Relaxed point defects in Au2Nb (I4/mmm)

Each is one defect in a periodic cell, named by the atoms that it adds and removes. Nearby atoms may have rearranged, and its site needn't be the most stable one. Unless it was free, the lattice is the bulk crystal's, which may come from another functional.

One Nb vacancy (Au32Nb15), relaxed in r2SCAN:
47
Lattice="7.3004 -1.4601 -6.1456 1.4601 7.3004 -6.1456 4.3802 7.3004 6.1456" pbc="T T T"
Au 5.836 5.831 -8.16
Au 8.753 5.841 -8.159
Au 8.759 8.745 -8.143
Nb 7.291 4.357 -6.152
Nb 7.311 1.485 -6.144
Nb 4.386 4.378 -6.14
Nb 4.409 7.29 -6.142
Nb 7.266 7.297 -6.148
Nb 10.215 7.294 -6.144
Nb 10.223 10.219 -6.149
Au 5.878 -0.042 -4.208
Au 2.878 5.881 -4.21
Au 2.878 8.719 -4.206
Au 8.751 8.76 -4.154
Au 11.719 11.72 -4.211
Au 2.93 2.943 -4.138
Au 5.836 2.9 -4.14
Au 8.759 2.905 -4.143
Au 5.838 5.83 -4.137
Au 8.764 5.84 -4.147
Au 5.828 8.769 -4.139
Au 11.676 8.762 -4.134
Au 8.782 11.668 -4.142
Au 4.359 1.472 -2.004
Au 1.465 4.378 -2.012
Au 4.39 4.381 -1.992
Au 7.313 4.372 -2.007
Au 4.377 7.3 -1.998
Au 7.303 7.311 -2.008
Au 4.382 10.236 -2.003
Au 7.305 10.241 -2.005
Au 10.211 10.198 -2.007
Au 1.422 1.421 -1.935
Au 10.262 4.422 -1.939
Au 10.263 7.259 -1.936
Au 7.262 13.183 -1.938
Nb 2.918 2.922 0.003
Nb 5.84 2.92 0
Nb 2.926 5.847 -0.002
Nb 5.874 5.844 0.003
Nb 8.732 5.851 -0.003
Nb 5.849 8.784 0.006
Nb 8.755 8.763 -0.006
Nb 5.83 11.655 -0.002
Au 4.382 4.395 1.997
Au 4.387 7.3 2.013
Au 7.304 7.31 2.014

One Au vacancy (Au31Nb16), relaxed in r2SCAN:
47
Lattice="7.3004 -1.4601 -6.1456 1.4601 7.3004 -6.1456 4.3802 7.3004 6.1456" pbc="T T T"
Au 5.94 5.843 -8.146
Au 8.762 8.654 -8.137
Nb 7.308 1.476 -6.156
Nb 4.391 4.395 -6.151
Nb 4.393 7.302 -6.159
Nb 7.302 10.205 -6.156
Nb 10.218 10.211 -6.154
Nb 7.305 4.385 -6.141
Nb 7.302 7.288 -6.14
Nb 10.21 7.292 -6.14
Au 2.916 2.924 -4.156
Au 8.758 11.685 -4.156
Au 5.852 -0.001 -4.131
Au 5.845 2.924 -4.147
Au 8.754 2.912 -4.141
Au 5.831 5.848 -4.141
Au 8.758 5.841 -4.131
Au 2.912 5.85 -4.126
Au 2.915 8.753 -4.127
Au 5.835 8.754 -4.15
Au 8.759 8.764 -4.147
Au 11.682 8.765 -4.148
Au 11.684 11.691 -4.136
Au 1.468 1.47 -2.005
Au 4.387 1.456 -2.008
Au 4.37 4.378 -1.998
Au 7.292 4.366 -2.001
Au 10.222 4.379 -1.991
Au 1.46 4.484 -1.998
Au 4.274 7.296 -1.991
Au 7.287 7.304 -1.996
Au 10.229 7.306 -1.993
Au 4.373 10.212 -1.997
Au 7.304 10.222 -1.999
Au 10.228 10.234 -2
Au 7.311 13.142 -1.999
Nb 0.008 0.016 0.006
Nb 2.909 2.921 -0.009
Nb 2.91 5.842 0.006
Nb 5.826 5.839 -0.011
Nb 8.755 5.832 -0.009
Nb 5.83 8.759 -0.007
Nb 8.764 8.762 -0.002
Nb 5.848 11.682 -0.005
Au 4.375 4.373 1.991
Au 4.384 7.295 1.997
Au 7.305 7.295 1.991
